Relaxed structures: P21/m ZrSe3(001) on P-1 CaGe2O5(10-1)

4 cells of ZrSe3(001) on 2 of CaGe2O5(10-1), with [010] along [111]; the film is strained by +0.0% and −4.2% in the plane and +2.2% along its normal. The learned potential PET-MAD placed the film on the substrate, for up to three pairs of terminations. DFT then relaxed up to 6 Å on each side of the interface, with the rest of the substrate held and the rest of the film rigid, and the same atoms of each slab alone.

The interface (16 Ca, 32 Ge, 80 O, 72 Se and 24 Zr atoms), relaxed in r2SCAN+rVV10:
224
Lattice="2.1756 7.0681 0 -11.0514 0 0 0 0 60.48" pbc="T T F"
O -4.756 5.581 7.15
O 0.77 5.581 7.15
O -8.141 1.127 7.313
O -2.615 1.127 7.313
O -7.644 5.849 7.268
O -2.118 5.849 7.268
Ge -6.106 6.488 7.793
Ge -0.58 6.488 7.793
O -5.486 3.049 8.001
O 0.04 3.049 8.001
Ge -6.961 2.234 8.121
Ge -1.435 2.234 8.121
Ge -8.945 5.036 8.147
Ge -3.419 5.036 8.147
O -8.248 3.445 8.678
O -2.722 3.445 8.678
O -6.331 1.014 9.275
O -0.805 1.014 9.275
O -6.326 6.501 9.562
O -0.8 6.501 9.562
Ca -9.797 1.926 9.813
Ca -4.272 1.926 9.813
O -3.844 5.49 9.797
O 1.682 5.49 9.797
Ge -4.787 6.972 10.569
Ge 0.738 6.972 10.569
Ca -7.537 5.141 11.089
Ca -2.011 5.141 11.089
O -7.961 1.228 11.339
O -2.435 1.228 11.339
O -10.793 0.244 11.409
O -5.267 0.244 11.409
O -9.054 3.438 11.811
O -3.528 3.438 11.811
O -6.37 3.247 11.944
O -0.844 3.247 11.944
O -5.361 5.8 12.011
O 0.165 5.8 12.011
Ge -4.971 4.145 12.493
Ge 0.554 4.145 12.493
Ge -7.815 2.271 12.814
Ge -2.289 2.271 12.814
Ge -10.658 0.397 13.134
Ge -5.132 0.397 13.134
O -9.251 1.302 13.652
O -3.726 1.302 13.652
O -8.108 5.821 13.666
O -2.583 5.821 13.666
O -6.57 1.145 13.794
O -1.044 1.145 13.794
O -4.835 4.282 14.238
O 0.691 4.282 14.238
O -7.764 3.316 14.307
O -2.238 3.316 14.307
Ca -5.891 6.531 14.623
Ca -0.365 6.531 14.623
Ge -8.697 4.644 15.126
Ge -3.171 4.644 15.126
Ca -5.977 2.757 15.629
Ca -0.452 2.757 15.629
O -4.105 5.973 15.945
O 1.421 5.973 15.945
O -7.034 5.007 16.015
O -1.508 5.007 16.015
O -7.474 1.075 16.459
O -1.948 1.075 16.459
O -10.318 0.918 16.6
O -4.792 0.918 16.6
O -9.286 3.467 16.586
O -3.76 3.467 16.586
Ge -8.911 1.823 17.118
Ge -3.386 1.823 17.118
Ge -4.053 7.017 17.439
Ge 1.472 7.017 17.439
Ge -6.897 5.143 17.759
Ge -1.371 5.143 17.759
O -6.523 3.499 18.291
O -0.997 3.499 18.291
O -5.49 6.048 18.277
O 0.035 6.048 18.277
O -8.334 5.891 18.419
O -2.809 5.891 18.419
O -6.178 0.993 18.932
O -0.652 0.993 18.932
O -8.775 1.96 18.863
O -3.249 1.96 18.863
Ca -4.305 4.209 19.248
Ca 1.22 4.209 19.248
Ge -1.596 2.297 19.743
Ge -7.085 2.358 19.777
Ca -4.37 0.405 20.196
Ca -9.966 0.486 20.265
O 0.056 2.746 20.619
O -2.563 3.575 20.587
O -8.072 3.671 20.579
O -5.511 2.772 20.723
O -2.098 1.095 21.141
O -3.785 5.718 21.066
O 1.765 5.796 21.107
O -1.088 5.577 21.187
O -7.639 1.178 21.263
O -6.676 5.846 21.341
Ge 0.288 6.522 21.731
Ge -5.145 6.575 21.712
Ge -2.533 4.579 22.064
Ge -8.057 4.737 22.075
Ge 0.212 2.861 22.345
O -4.578 0.981 22.399
Ge -5.347 2.702 22.528
O -10.378 1.19 22.727
O -9.439 3.697 22.948
O -3.899 3.592 22.993
O -6.762 3.799 23.005
O -1.216 3.503 23.123
O 0.364 6.673 23.441
O -4.838 6.75 23.469
O -2.504 5.589 23.552
Ca -8.11 1.892 23.738
O -8.164 5.721 23.724
Ge -5.215 0.221 23.907
Ca -2.6 1.714 23.961
O -5.888 1.92 24.199
Ge -10.69 0.309 24.317
Ca -6.17 5.374 24.653
Ca -0.711 5.362 24.792
O -9.125 0.43 25.143
O -4.031 0.249 25.209
O -0.781 1.23 25.203
Se -7.183 1.542 27.558
Se -1.163 3.363 27.606
Se -9.963 2.692 27.694
Se -3.912 4.496 27.665
Se -6.201 5.107 27.694
Se -8.87 6.235 27.721
Se -0.081 6.885 27.659
Se -4.925 0.945 27.839
Zr -0.604 1.265 29.32
Zr -5.595 3.015 29.348
Zr 0.485 4.801 29.332
Zr -4.496 6.596 29.34
Se -9.165 0.396 30.331
Se -3.092 2.159 30.335
Se -8.082 3.912 30.34
Se -2.012 5.684 30.339
Se -0.068 3.032 31.338
Se -5.043 4.806 31.338
Se 1.028 6.575 31.34
Se -6.139 1.271 31.362
Zr -3.642 0.387 32.346
Zr -8.624 2.154 32.346
Zr -2.555 3.921 32.346
Zr -7.537 5.688 32.346
Se -8.021 0.115 34
Se -10.302 0.658 34.022
Se -1.952 1.882 34
Se -4.232 2.425 34.022
Se -6.934 3.649 34
Se -9.214 4.192 34.022
Se -0.864 5.416 34
Se -3.144 5.959 34.022
Se -3.442 0.176 37.342
Se -6.143 1.406 37.321
Se -8.424 1.943 37.342
Se -0.074 3.173 37.321
Se -2.354 3.71 37.342
Se -5.056 4.94 37.321
Se -7.336 5.477 37.342
Se 1.014 6.707 37.321
Zr -1.752 1.671 39
Zr -6.734 3.438 39
Zr -0.664 5.205 39
Zr -5.646 6.972 39
Se -10.309 0.792 40.003
Se -4.239 2.559 40.003
Se -9.221 4.326 40.003
Se -3.152 6.093 40.003
Se -7.27 1.67 41.01
Se -1.201 3.437 41.01
Se -6.183 5.204 41.01
Se -0.113 6.971 41.01
Zr -4.777 0.789 42.016
Zr -9.759 2.556 42.016
Zr -3.689 4.323 42.016
Zr -8.671 6.09 42.016
Se -9.156 0.518 43.67
Se -0.385 1.061 43.692
Se -3.086 2.285 43.67
Se -5.367 2.828 43.692
Se -8.068 4.052 43.67
Se 0.703 4.595 43.692
Se -1.998 5.819 43.67
Se -4.279 6.362 43.692
Se -2.296 0.041 46.992
Se -4.577 0.578 47.012
Se -7.278 1.808 46.992
Se -9.558 2.345 47.012
Se -1.208 3.575 46.992
Se -3.489 4.112 47.012
Se -6.19 5.342 46.992
Se -8.471 5.879 47.012
Zr -8.956 0.306 48.67
Zr -2.886 2.074 48.67
Zr -7.868 3.841 48.67
Zr -1.798 5.608 48.67
Se -0.396 1.192 49.678
Se -5.378 2.959 49.678
Se 0.692 4.726 49.678
Se -4.29 6.493 49.678
Se -3.429 0.305 50.667
Se -8.411 2.072 50.667
Se -2.341 3.839 50.667
Se -7.323 5.606 50.667
Zr -5.921 1.19 51.69
Zr 0.149 2.958 51.69
Zr -4.833 4.724 51.69
Zr 1.237 6.492 51.69
Se -10.329 0.854 53.347
Se -1.526 1.538 53.329
Se -4.26 2.621 53.347
Se -6.508 3.305 53.329
Se -9.242 4.388 53.347
Se -0.438 5.072 53.329
Se -3.172 6.155 53.347
Se -5.42 6.84 53.329

The strained slab of P21/m ZrSe3(001) alone (72 Se and 24 Zr atoms), relaxed in r2SCAN+rVV10:
96
Lattice="2.1756 7.0681 0 -11.0514 0 0 0 0 40.32" pbc="T T F"
Se -5.023 0.954 7.325
Se -7.283 1.585 7.34
Se -10.005 2.721 7.325
Se -1.214 3.351 7.34
Se -3.935 4.488 7.325
Se -6.195 5.119 7.34
Se -8.917 6.255 7.325
Se -0.126 6.886 7.34
Zr -0.622 1.267 8.987
Zr -5.604 3.034 8.987
Zr 0.466 4.801 8.987
Zr -4.516 6.568 8.987
Se -9.183 0.383 9.991
Se -3.114 2.15 9.991
Se -8.095 3.917 9.991
Se -2.026 5.684 9.991
Se -6.147 1.267 10.998
Se -0.078 3.034 10.998
Se -5.059 4.801 10.998
Se 1.01 6.568 10.998
Zr -3.657 0.382 11.999
Zr -8.639 2.149 11.999
Zr -2.569 3.916 11.999
Zr -7.551 5.683 11.999
Se -8.036 0.111 13.653
Se -10.316 0.654 13.675
Se -1.966 1.878 13.653
Se -4.246 2.421 13.675
Se -6.948 3.645 13.653
Se -9.228 4.188 13.675
Se -0.878 5.412 13.653
Se -3.159 5.955 13.675
Se -3.456 0.171 16.995
Se -6.158 1.401 16.975
Se -8.438 1.938 16.995
Se -0.088 3.168 16.975
Se -2.369 3.705 16.995
Se -5.07 4.935 16.975
Se -7.35 5.472 16.995
Se 1 6.702 16.975
Zr -1.766 1.666 18.653
Zr -6.748 3.433 18.653
Zr -0.678 5.2 18.653
Zr -5.66 6.968 18.653
Se -10.324 0.787 19.657
Se -4.254 2.554 19.657
Se -9.236 4.321 19.657
Se -3.166 6.088 19.657
Se -7.285 1.665 20.663
Se -1.215 3.432 20.663
Se -6.197 5.199 20.663
Se -0.128 6.966 20.663
Zr -4.792 0.784 21.669
Zr -9.773 2.551 21.669
Zr -3.704 4.319 21.669
Zr -8.686 6.085 21.669
Se -9.17 0.513 23.323
Se -0.399 1.056 23.345
Se -3.101 2.28 23.323
Se -5.381 2.823 23.345
Se -8.083 4.047 23.323
Se 0.689 4.59 23.345
Se -2.013 5.814 23.323
Se -4.293 6.357 23.345
Se -2.311 0.036 26.645
Se -7.293 1.804 26.645
Se -1.223 3.571 26.645
Se -6.205 5.338 26.645
Se -4.591 0.573 26.665
Se -9.573 2.34 26.665
Se -3.503 4.107 26.665
Se -8.485 5.875 26.665
Zr -8.97 0.302 28.324
Zr -2.901 2.069 28.324
Zr -7.883 3.836 28.324
Zr -1.813 5.603 28.324
Se -0.411 1.187 29.331
Se -5.392 2.954 29.331
Se 0.677 4.721 29.331
Se -4.305 6.488 29.331
Se -3.444 0.301 30.32
Se -8.425 2.068 30.32
Se -2.356 3.835 30.32
Se -7.338 5.602 30.32
Zr -5.935 1.186 31.343
Zr 0.134 2.953 31.343
Zr -4.847 4.72 31.343
Zr 1.222 6.487 31.343
Se -10.344 0.85 33
Se -1.54 1.534 32.983
Se -4.274 2.617 33
Se -6.522 3.301 32.983
Se -9.256 4.384 33
Se -0.453 5.068 32.983
Se -3.187 6.151 33
Se -5.434 6.835 32.983

The interface (16 Ca, 32 Ge, 80 O, 72 Se and 24 Zr atoms), relaxed in r2SCAN+rVV10:
224
Lattice="2.1756 7.0681 0 -11.0514 0 0 0 0 60.48" pbc="T T F"
O -10.273 1.974 6.951
O -4.748 1.974 6.951
O -7.835 0.738 7.155
O -2.309 0.738 7.155
Ca -5.684 3.921 7.472
Ca -0.159 3.921 7.472
Ge -8.792 1.95 7.933
Ge -3.266 1.95 7.933
Ca -5.926 0.457 8.17
Ca -0.4 0.457 8.17
O -9.317 3.626 8.551
O -3.791 3.626 8.551
O -6.898 2.581 8.723
O -1.372 2.581 8.723
O -5.133 5.723 9.089
O 0.393 5.723 9.089
O -7.959 5.636 9.191
O -2.434 5.636 9.191
O -9.219 1.094 9.529
O -3.694 1.094 9.529
Ge -6.561 6.472 9.81
Ge -1.036 6.472 9.81
Ge -9.347 4.631 10.091
Ge -3.821 4.631 10.091
Ge -6.7 2.732 10.447
Ge -1.174 2.732 10.447
O -5.247 3.61 10.9
O 0.278 3.61 10.9
O -6.378 1.099 11.01
O -0.852 1.099 11.01
O -8.111 3.534 11.098
O -2.585 3.534 11.098
O -6.394 6.535 11.55
O -0.869 6.535 11.55
O -3.797 5.671 11.581
O 1.728 5.671 11.581
Ca -9.641 1.787 11.92
Ca -4.116 1.787 11.92
Ge -4.757 6.966 12.432
Ge 0.769 6.966 12.432
Ca -7.563 5.08 12.935
Ca -2.037 5.08 12.935
O -10.795 0.261 13.32
O -5.269 0.261 13.32
O -7.866 1.227 13.251
O -2.34 1.227 13.251
O -9.059 3.397 13.764
O -3.534 3.397 13.764
O -6.378 3.24 13.906
O -0.852 3.24 13.906
O -5.345 5.789 13.892
O 0.18 5.789 13.892
Ge -4.971 4.145 14.424
Ge 0.554 4.145 14.424
Ge -7.815 2.271 14.744
Ge -2.289 2.271 14.744
Ge -10.658 0.397 15.065
Ge -5.132 0.397 15.065
O -9.251 1.302 15.583
O -3.726 1.302 15.583
O -8.108 5.821 15.596
O -2.583 5.821 15.596
O -6.57 1.145 15.724
O -1.044 1.145 15.724
O -7.764 3.316 16.238
O -2.238 3.316 16.238
O -4.835 4.282 16.168
O 0.691 4.282 16.168
Ca -5.891 6.531 16.554
Ca -0.365 6.531 16.554
Ge -8.697 4.644 17.057
Ge -3.171 4.644 17.057
Ca -5.977 2.757 17.56
Ca -0.452 2.757 17.56
O -7.034 5.007 17.945
O -1.508 5.007 17.945
O -4.105 5.973 17.876
O 1.421 5.973 17.876
O -7.474 1.075 18.389
O -1.948 1.075 18.389
O -10.318 0.918 18.531
O -4.792 0.918 18.531
O -9.286 3.467 18.517
O -3.76 3.467 18.517
Ge -8.911 1.823 19.049
Ge -3.386 1.823 19.049
Ge -4.053 7.017 19.369
Ge 1.472 7.017 19.369
Ge -6.927 5.156 19.681
Ge -1.396 5.154 19.683
O -6.548 3.494 20.157
O -1.005 3.493 20.161
O -5.518 6.041 20.23
O 0.012 6.041 20.231
O -8.365 5.858 20.373
O -2.837 5.858 20.368
O -6.099 1 20.847
O -0.564 1 20.845
O -8.793 1.974 20.777
O -3.259 1.961 20.777
Ca -4.344 4.14 21.043
Ca 1.176 4.14 21.067
Ge -7.102 2.328 21.6
Ge -1.563 2.32 21.607
O -2.511 3.811 22.348
Ca -9.795 0.324 22.376
Ca -4.255 0.329 22.396
O -8.054 3.818 22.383
O -5.569 2.841 22.586
O -0.024 2.805 22.62
O -7.732 1.227 22.912
O -2.183 1.228 22.924
O -9.139 5.89 23.531
O -3.636 5.857 23.46
Ge -7.083 0 24.043
Ge -8.467 4.284 24.03
Ge -2.946 4.276 23.986
Ge -1.564 0.016 24.097
O -6.379 6.264 24.243
O -0.87 6.282 24.224
Ge -5.771 2.823 24.351
Ge -0.247 2.834 24.39
O -5.833 1.093 24.764
O -0.382 1.132 24.89
O -9.783 3.514 24.922
O -4.243 3.475 24.876
O -7.141 3.681 25.015
O -1.609 3.756 24.983
Se -4.106 0.094 27.843
Se -9.082 1.859 27.837
Se -7.997 5.402 27.829
Se 0.332 6.535 27.834
Se -6.818 1.236 27.893
Se -0.746 2.993 27.913
Se -3.007 3.636 27.902
Se -5.734 4.783 27.867
Zr -2.437 1.546 29.521
Zr -7.423 3.327 29.508
Zr -1.343 5.09 29.522
Zr -6.336 6.858 29.515
Se 0.053 0.668 30.521
Se -4.93 2.438 30.52
Se 1.144 4.207 30.52
Se -3.841 5.973 30.521
Se -7.964 1.559 31.525
Se -1.894 3.32 31.533
Se -6.877 5.088 31.526
Se -0.806 6.855 31.532
Zr -5.473 0.671 32.528
Zr 0.597 2.438 32.528
Zr -4.385 4.205 32.528
Zr 1.684 5.972 32.528
Se -9.852 0.399 34.183
Se -1.08 0.942 34.204
Se -3.782 2.166 34.183
Se -6.062 2.709 34.204
Se -8.764 3.933 34.183
Se 0.007 4.476 34.204
Se -2.694 5.7 34.183
Se -4.974 6.244 34.204
Se -5.272 0.46 37.524
Se -7.974 1.69 37.504
Se -10.254 2.227 37.524
Se -1.904 3.457 37.504
Se -4.184 3.994 37.524
Se -6.886 5.224 37.504
Se -9.166 5.761 37.524
Se -0.816 6.991 37.504
Zr -9.652 0.188 39.183
Zr -3.582 1.955 39.183
Zr -8.564 3.722 39.183
Zr -2.494 5.489 39.183
Se -1.088 1.076 40.186
Se -6.07 2.843 40.186
Se 0 4.61 40.186
Se -4.982 6.377 40.186
Se -4.119 0.187 41.193
Se -9.101 1.954 41.193
Se -3.031 3.721 41.193
Se -8.013 5.488 41.193
Zr -6.607 1.073 42.199
Zr -0.538 2.84 42.199
Zr -5.52 4.607 42.199
Zr 0.55 6.374 42.199
Se 0.065 0.802 43.853
Se -2.215 1.345 43.875
Se -4.917 2.569 43.853
Se -7.197 3.112 43.875
Se 1.153 4.336 43.853
Se -1.127 4.879 43.875
Se -3.829 6.103 43.853
Se -6.109 6.646 43.875
Se -4.127 0.325 47.174
Se -6.407 0.862 47.195
Se -9.108 2.092 47.174
Se -0.337 2.629 47.195
Se -3.039 3.859 47.174
Se -5.319 4.396 47.195
Se -8.021 5.626 47.174
Se 0.75 6.163 47.195
Zr -10.786 0.591 48.853
Zr -4.717 2.357 48.853
Zr -9.698 4.124 48.853
Zr -3.629 5.891 48.853
Se -2.226 1.476 49.861
Se -7.208 3.243 49.861
Se -1.139 5.01 49.861
Se -6.12 6.777 49.861
Se -5.26 0.589 50.85
Se -10.241 2.356 50.85
Se -4.172 4.123 50.85
Se -9.154 5.89 50.85
Zr -7.751 1.474 51.873
Zr -1.681 3.241 51.873
Zr -6.663 5.008 51.873
Zr -0.594 6.776 51.873
Se -9.426 0.055 53.512
Se -1.109 1.138 53.53
Se -3.356 1.822 53.512
Se -6.09 2.905 53.53
Se -8.338 3.589 53.512
Se -0.021 4.672 53.53
Se -2.269 5.356 53.512
Se -5.003 6.439 53.53
